Relaxed point defects in Ta2Pt3Ni (Pmm2)

Each is one defect in a periodic cell, named by the atoms that it adds and removes. Nearby atoms may have rearranged, and its site needn't be the most stable one. Unless it was free, the lattice is the bulk crystal's, which may come from another functional.

One Ni vacancy (Ni7Pt24Ta16), relaxed in r2SCAN:
47
Lattice="5.6661 7.6223 0 5.6661 -7.6223 0 -5.6661 0 -8.4133" pbc="T T T"
Ta 2.833 -3.811 -8.402
Ta 0 0 -8.406
Ta 2.833 3.811 -8.402
Pt 1.409 -5.759 -6.96
Pt -1.413 -1.919 -6.969
Pt 1.413 -1.919 -6.969
Pt 4.257 -1.863 -6.96
Pt -1.413 1.919 -6.969
Pt 1.413 1.919 -6.969
Pt 4.257 1.863 -6.96
Pt 1.409 5.759 -6.96
Ni 0 -3.834 -5.681
Ni 2.833 -3.811 -5.672
Ni -2.774 0 -5.68
Ni 0 0 -5.669
Ni 2.774 0 -5.68
Ni 0 3.834 -5.681
Ni 2.833 3.811 -5.672
Ta 1.426 -5.709 -4.348
Ta -1.413 -1.904 -4.337
Ta 1.413 -1.904 -4.337
Ta 4.24 -1.913 -4.348
Ta -1.413 1.904 -4.337
Ta 1.413 1.904 -4.337
Ta 4.24 1.913 -4.348
Ta 1.426 5.709 -4.348
Pt 2.833 -3.811 -2.984
Pt 5.666 -3.805 -2.987
Pt 0 0 -2.956
Pt 2.863 0 -3.003
Pt 5.666 0 -3.039
Pt 8.47 0 -3.003
Pt 2.833 3.811 -2.984
Pt 5.666 3.805 -2.987
Pt 4.244 -5.717 -1.407
Pt 1.422 -1.905 -1.407
Pt 4.254 -1.905 -1.405
Pt 7.079 -1.905 -1.405
Pt 1.422 1.905 -1.407
Pt 4.254 1.905 -1.405
Pt 7.079 1.905 -1.405
Pt 4.244 5.717 -1.407
Ta 5.666 -3.823 -0.007
Ta 0 0 -0.03
Ta 2.842 0 -0.002
Ta 8.49 0 -0.002
Ta 5.666 3.823 -0.007
